Relaxed surfaces of Ti4Li2O9 (P-3c1)

Miller indices refer to the conventional cell with roughly a = 5.1 Å, c = 13.8 Å. A slab's termination, or an adsorbate's site, needn't be the most stable one. Unless it was free, the lattice is the bulk crystal's, which may come from another functional.

A (10-14) slab (16 Li, 72 O and 32 Ti atoms), relaxed in r2SCAN:
120
Lattice="5.0197 0 0 0 22.2081 0 0 0 25.5164" pbc="T T F"
O 1.492 2.072 7.398
O 3.634 6.071 7.505
O 1.358 17.105 7.461
O 3.936 0.544 7.995
O 4.828 8.668 8.021
O 4.044 16.2 8.043
O 0.22 19.683 8.037
O 0.956 5.131 8.078
O 0.931 11.78 8.102
Li 0.186 3.26 8.235
Ti 0.03 6.733 8.487
Ti 4.982 17.896 8.474
Ti 4.964 21.448 8.649
Ti 2.428 1.542 8.652
Ti 4.969 10.298 8.725
Ti 2.421 16.505 8.737
Ti 2.617 5.285 8.779
Li 4.926 14.705 8.821
O 3.215 3.512 9.089
O 3.293 10.94 9.062
Ti 2.229 12.537 9.118
O 1.854 14.495 9.096
O 1.573 21.997 9.135
Li 2.374 20.129 9.205
O 1.79 7.173 9.343
Li 2.489 8.93 9.258
O 3.188 18.251 9.279
O 4.14 6.261 9.999
O 3.951 13.43 10.045
O 0.874 17.326 9.962
O 1.077 2.352 10.093
O 0.871 9.85 10.236
O 4.055 20.938 10.19
O 3.421 1.501 10.801
O 1.976 5.09 10.829
O 1.588 12.479 10.797
O 3.099 16.188 10.817
O 3.417 8.705 10.997
O 1.539 19.785 10.998
Ti 2.597 3.286 11.087
Ti 2.462 14.563 11.09
Ti 2.535 6.916 11.155
Ti 2.431 18.199 11.186
Li 2.481 21.939 11.196
Li 2.499 10.623 11.332
Ti 0.056 1.797 11.527
Li 0.07 5.472 11.566
Ti 4.849 12.903 11.593
Li 4.943 16.836 11.648
Ti 4.916 20.385 11.741
Ti 5 9.127 11.759
O 4.245 3.687 11.906
O 0.909 7.58 11.918
O 0.782 14.776 11.861
O 4.069 18.701 11.891
O 0.624 0.076 11.962
O 4.341 11.201 11.994
O 3.479 13.89 12.546
O 1.556 2.815 12.59
O 1.627 17.521 12.734
O 3.392 6.472 12.782
O 3.463 21.179 12.926
O 1.54 10.103 12.97
O 0.679 12.792 13.522
O 4.396 1.709 13.554
O 0.95 5.292 13.625
O 4.111 16.413 13.598
O 0.775 20.306 13.611
O 4.238 9.217 13.655
Ti 0.104 3.608 13.775
Ti 0.02 14.867 13.757
Li 0.076 7.157 13.868
Ti 0.171 11.091 13.923
Li 4.95 18.522 13.951
Ti 4.964 22.196 13.989
Li 2.52 13.371 14.184
Li 2.538 2.055 14.32
Ti 2.588 5.795 14.331
Ti 2.557 9.43 14.427
Ti 2.485 17.078 14.361
Ti 2.423 20.707 14.429
O 3.48 4.208 14.518
O 1.603 15.288 14.519
O 1.599 0.284 14.715
O 1.921 7.806 14.699
O 3.432 11.514 14.719
O 3.043 18.904 14.688
O 0.965 3.055 15.327
O 4.148 14.143 15.28
O 3.942 21.642 15.423
O 1.069 10.563 15.472
O 0.88 17.732 15.518
O 4.146 6.668 15.554
O 1.832 5.742 16.238
O 3.23 16.82 16.173
Li 2.646 3.864 16.311
Li 2.531 15.064 16.259
O 3.447 1.997 16.381
O 3.165 9.498 16.42
Ti 2.791 11.457 16.398
O 1.805 20.482 16.428
O 1.727 13.053 16.454
Li 0.093 9.288 16.696
Ti 2.403 18.709 16.738
Ti 2.599 7.489 16.78
Ti 0.05 13.696 16.791
Ti 2.592 0.243 16.864
Ti 0.055 2.545 16.868
Ti 0.038 6.098 17.043
Ti 4.989 17.26 17.029
Li 4.834 20.733 17.281
O 4.089 12.213 17.415
O 4.064 18.863 17.439
O 1.084 1.241 17.521
O 4.8 4.311 17.479
O 0.975 7.794 17.473
O 0.192 15.326 17.495
O 1.385 17.922 18.012
O 3.662 6.888 18.055
O 3.527 21.921 18.118

A (10-14) slab (16 Li, 72 O and 32 Ti atoms), relaxed in r2SCAN with the first 54 atoms held:
120
Lattice="5.0197 0 0 0 22.2081 0 0 0 25.4294" pbc="T T F"
O 1.674 5.794 10.84
O 3.346 16.898 10.84
O 3.158 9.379 10.868
O 1.861 20.483 10.868
O 3.364 1.883 10.974
O 1.656 12.987 10.974
Ti 2.51 0.237 11.184
Li 2.51 3.944 11.192
Ti 2.51 7.676 11.229
Ti 2.51 11.341 11.184
Li 2.51 15.049 11.192
Ti 2.51 18.78 11.229
Ti 0 2.441 11.629
Ti 0 6.106 11.583
Li 0 9.837 11.621
Ti 0 13.545 11.629
Ti 0 17.21 11.583
Li 0 20.942 11.621
O 0.854 0.795 11.838
O 4.166 11.899 11.838
O 4.371 4.403 11.944
O 0.648 15.507 11.944
O 0.836 7.988 11.973
O 4.184 19.092 11.973
O 3.535 7.109 12.671
O 1.484 18.213 12.671
O 1.484 3.269 12.845
O 1.708 10.741 12.758
O 3.535 14.373 12.845
O 3.312 21.845 12.758
O 4.184 2.39 13.544
O 0.836 13.494 13.544
O 0.648 5.975 13.572
O 4.371 17.079 13.572
O 4.166 9.583 13.678
O 0.854 20.687 13.678
Li 0 0.541 13.896
Ti 0 4.272 13.934
Ti 0 7.937 13.888
Li 0 11.645 13.896
Ti 0 15.376 13.934
Ti 0 19.041 13.888
Ti 2.51 2.702 14.287
Li 2.51 6.434 14.325
Ti 2.51 10.141 14.333
Ti 2.51 13.806 14.287
Li 2.51 17.538 14.325
Ti 2.51 21.245 14.333
O 1.656 8.495 14.542
O 3.364 19.6 14.542
O 1.861 0.999 14.649
O 3.158 12.103 14.649
O 3.346 4.585 14.677
O 1.674 15.689 14.677
O 3.532 6.397 7.506
O 1.488 17.501 7.506
O 1.409 10.312 7.556
O 3.611 21.416 7.556
O 1.081 4.88 8.039
O 3.938 15.984 8.039
O 4.746 1.797 8.087
O 4.083 9.433 8.101
O 0.274 12.901 8.087
O 0.937 20.537 8.101
Li 4.856 7.617 8.208
Li 0.164 18.721 8.208
Ti 0.017 11.046 8.527
Ti 5.003 22.15 8.527
Ti 0.004 3.566 8.614
Ti 5.015 14.67 8.614
Ti 2.561 5.878 8.743
Ti 2.459 16.982 8.743
Ti 2.449 9.588 8.837
Ti 2.571 20.692 8.837
Li 2.7 2.099 9.086
Li 2.32 13.203 9.086
O 3.423 4.096 9.182
O 1.848 7.807 9.222
O 1.597 15.2 9.182
O 3.171 18.911 9.222
O 1.78 0.356 9.373
O 3.239 11.46 9.373
O 0.932 10.553 10.056
O 4.088 21.657 10.056
O 0.897 3.053 10.199
O 4.004 6.668 10.211
O 4.123 14.157 10.199
O 1.015 17.772 10.211
O 1.027 3.723 15.451
O 4.117 7.272 15.466
O 3.993 14.827 15.451
O 0.903 18.376 15.466
O 0.946 10.962 15.583
O 4.074 22.066 15.583
Li 2.458 8.262 16.343
O 3.286 10.036 16.295
Li 2.562 19.366 16.343
O 1.733 21.14 16.295
Ti 2.725 4.542 16.428
Ti 2.295 15.646 16.428
O 3.114 2.671 16.499
O 1.657 6.162 16.514
O 1.905 13.775 16.499
O 3.363 17.266 16.514
Li 0.045 2.495 16.647
Li 4.975 13.599 16.647
Ti 2.511 0.705 16.754
Ti 2.508 11.81 16.754
Ti 0.025 6.828 16.932
Ti 4.994 17.932 16.932
Ti 0.046 10.427 17.061
Ti 4.974 21.531 17.061
O 0.876 0.993 17.463
O 4.013 5.328 17.459
O 0.328 8.533 17.527
O 4.144 12.097 17.463
O 1.006 16.432 17.459
O 4.692 19.637 17.527
O 3.561 0.072 18.056
O 1.459 11.176 18.056

A (0001) slab (4 Li, 18 O and 8 Ti atoms), relaxed in r2SCAN:
30
Lattice="5.0197 0 0 -2.5098 4.3472 0 0 0 27.8142" pbc="T T F"
O 3.287 0.077 8.141
O 0.933 1.462 8.141
O 3.309 2.808 8.141
Ti 0 2.898 8.691
Li 0 0 8.988
Ti 2.51 1.449 9.129
O -0.805 1.604 10.294
O 1.524 2.848 10.294
O -0.718 4.243 10.294
Ti 0 2.898 11.366
Li 0 0 11.796
O 0.838 1.649 12.779
O -1.5 2.797 12.779
O 0.662 4.248 12.779
Ti 2.51 1.449 13.534
Ti 0 2.898 14.281
O 1.848 0.099 15.036
O 4.01 1.551 15.036
O 1.672 2.698 15.036
Li 0 0 16.018
Ti 2.51 1.449 16.448
O 3.228 0.104 17.521
O 0.986 1.499 17.521
O 3.315 2.743 17.521
Ti 0 2.898 18.685
Li 0 0 18.826
Ti 2.51 1.449 19.123
O -0.8 1.539 19.674
O 1.577 2.885 19.674
O -0.777 4.27 19.674

A (01-13) slab (16 Li, 72 O and 32 Ti atoms), relaxed in r2SCAN:
120
Lattice="5.0197 0 0 -2.5098 18.9977 0 0 0 27.9149" pbc="T T F"
O 1.659 4.674 7.422
Li 2.567 6.336 7.692
O 3.435 8.207 7.878
O 0.868 2.079 8.014
Ti 0.259 4.057 8.13
O 4.249 5.64 8.286
O 2.217 11.412 8.254
Ti 2.431 9.613 8.583
O -0.602 18.4 8.577
Ti 2.322 1.223 8.659
O 3.572 2.72 8.771
O 0.771 8.995 8.835
Ti -0.222 7.353 8.935
O -1.548 15.559 8.991
Li 2.701 17.366 9.036
Li 2.633 4.389 9.406
O 4.04 0.244 9.531
O 1.586 6.607 9.491
O -0.829 12.95 9.665
Ti -0.209 14.836 9.705
Ti -0.138 1.799 9.901
O 0.69 3.861 9.946
Ti 2.558 12.142 9.918
O 0.925 16.405 9.927
O 3.191 10.122 10.164
O 1.489 13.616 10.34
Ti 0.079 17.964 10.302
O 1.662 1.248 10.355
O -0.929 7.505 10.561
Li 0.013 9.523 10.718
Li 2.408 15.364 10.918
Ti 2.355 6.848 11.095
O 1.044 11.176 11.11
O -1.59 17.53 11.064
O 3.322 4.976 11.205
Ti 0.048 12.659 11.529
O -0.684 14.734 11.532
O 4.337 2.292 11.596
Ti -0.047 4.274 11.645
O 1.659 8.484 11.646
O 3.368 11.969 11.903
O 0.906 18.463 12.01
O 0.987 5.758 12.075
Ti 2.513 10.096 12.108
Li 2.503 1.47 12.169
Li -0.065 7.466 12.616
Ti 2.499 17.861 12.628
O 1.458 3.259 12.675
O -0.851 9.475 12.72
O 1.668 15.939 12.816
O 0.821 0.486 13.139
O 3.156 6.704 13.121
Ti 2.489 4.737 13.151
O 0.639 13.218 13.209
Ti -0.001 15.2 13.234
O 4.173 4.028 13.489
Ti 0.014 2.077 13.58
O -1.013 16.696 13.633
O 1.652 10.456 13.722
Li 2.518 12.545 13.741
O 3.368 1.481 14.193
Li -0.008 18.39 14.174
Ti -0.014 9.86 14.335
O -1.496 14.239 14.282
O 0.847 7.909 14.426
Ti 2.511 15.734 14.681
O 1.871 17.716 14.706
O 1.864 5.233 14.794
Ti 2.53 7.2 14.764
O -0.821 11.452 14.776
O 0.842 14.995 15.099
O 0.851 2.462 15.195
O 3.562 8.678 15.24
Li 0.065 4.471 15.299
Ti 0.011 13.074 15.287
Li 2.517 10.467 15.746
Ti 2.507 1.841 15.807
O 4.033 6.179 15.84
O 1.604 12.472 15.905
O -0.858 18.965 16.012
O 3.361 3.453 16.269
Ti 0.047 7.663 16.27
O 0.683 9.645 16.319
O -1.826 16.2 16.383
Ti 2.462 18.275 16.385
O 1.698 6.961 16.71
O 3.976 0.761 16.805
Ti 2.665 5.089 16.82
O -0.92 13.405 16.851
Li 0.102 15.571 16.997
Li -0.013 2.414 17.197
O 0.929 4.432 17.354
O 3.358 10.689 17.56
Ti 2.431 12.971 17.613
O 1.021 17.319 17.575
O 1.829 1.815 17.751
O -0.69 8.076 17.969
Ti 0.138 10.138 18.013
O 1.585 14.53 17.988
Ti -0.048 18.793 17.997
Ti 2.719 16.099 18.21
O -1.681 17.985 18.25
O 3.434 5.33 18.423
O 0.979 11.693 18.384
Li 2.387 7.548 18.509
Li -0.191 13.569 18.879
O -0.962 15.375 18.924
Ti 0.222 4.584 18.98
O 4.249 2.942 19.079
O 1.447 9.217 19.144
Ti 2.589 2.324 19.331
Ti 2.698 10.714 19.256
O 3.112 12.535 19.338
O 0.771 6.297 19.629
O 2.803 0.525 19.66
Ti -0.259 7.88 19.785
O -0.868 9.858 19.901
O 1.584 3.73 20.037
Li 2.452 5.601 20.223
O 3.36 7.263 20.493

A (10-12) slab (12 Li, 54 O and 24 Ti atoms), relaxed in r2SCAN with the first 36 atoms held:
90
Lattice="5.0197 0 0 0 16.3225 0 0 0 25.6069" pbc="T T F"
O 3.994 2.997 10.899
O 3.535 11.158 10.899
O 3.364 5.665 11.029
O 4.166 13.826 11.029
O 3.158 0.203 11.11
O 4.371 8.364 11.11
Ti 0 6.409 11.462
Ti 2.51 14.57 11.462
Ti 2.51 4.182 11.772
Ti 0 12.343 11.772
O 1.861 2.226 12.124
O 0.648 10.387 12.124
O 0.854 4.925 12.205
O 1.656 13.086 12.205
O 1.484 7.593 12.335
O 1.025 15.754 12.335
Li 0 2.908 12.683
Li 2.51 11.069 12.683
Ti 2.51 0.739 13.03
Ti 0 8.9 13.03
O 4.184 6.995 13.286
O 3.346 15.156 13.286
O 3.312 4.137 13.456
O 4.218 12.299 13.456
O 4.184 1.28 13.627
O 3.346 9.441 13.627
Ti 2.51 7.536 13.883
Ti 0 15.697 13.883
Li 0 5.367 14.23
Li 2.51 13.528 14.23
O 1.484 0.682 14.578
O 1.025 8.843 14.578
O 0.854 3.349 14.708
O 1.656 11.511 14.708
O 1.861 6.049 14.789
O 0.648 14.21 14.789
O 0.945 7.564 7.23
O 1.565 15.725 7.23
O 0.67 2.302 7.481
O 1.84 10.464 7.481
Ti 0.353 0.609 8.012
Ti 2.157 8.77 8.012
O 4.445 4.686 8.284
Ti 4.917 6.504 8.259
O 3.085 12.847 8.284
Ti 2.613 14.665 8.259
O 3.323 7.218 8.494
O 4.207 15.379 8.494
O 3.667 1.687 8.708
O 3.863 9.849 8.708
Ti 0.033 3.136 9.044
Ti 2.477 11.297 9.044
Li 2.596 5.291 9.2
Li 4.934 13.453 9.2
O 0.966 0.979 9.66
O 1.544 9.141 9.66
O 0.862 6.433 9.821
O 1.648 14.595 9.821
O 1.668 3.595 9.866
O 0.842 11.757 9.866
Ti 2.671 1.767 10.222
Ti 4.858 9.928 10.222
Li 2.511 7.719 10.661
Li 5.019 15.88 10.661
Ti 2.462 4.076 15.096
Ti 0.048 12.237 15.096
Ti 0.017 1.845 15.586
Ti 2.493 10.006 15.586
O 4.054 5.388 15.9
O 3.236 8.082 15.873
O 3.475 13.549 15.9
O 4.294 16.243 15.873
O 3.371 2.714 16.01
O 4.158 10.875 16.01
Li 2.38 0.555 16.273
Li 0.13 8.717 16.273
Ti 2.615 6.581 16.729
Ti 4.914 14.742 16.729
O 0.894 1.8 17.057
O 1.668 4.675 17.08
O 1.616 9.961 17.057
O 0.842 12.836 17.08
O 0.905 7.168 17.2
O 1.605 15.329 17.2
Ti 0.068 5.595 17.345
Ti 2.442 13.757 17.345
Li 2.211 2.943 17.552
Li 0.299 11.105 17.552
O 3.612 6.223 18.254
O 3.918 14.384 18.254
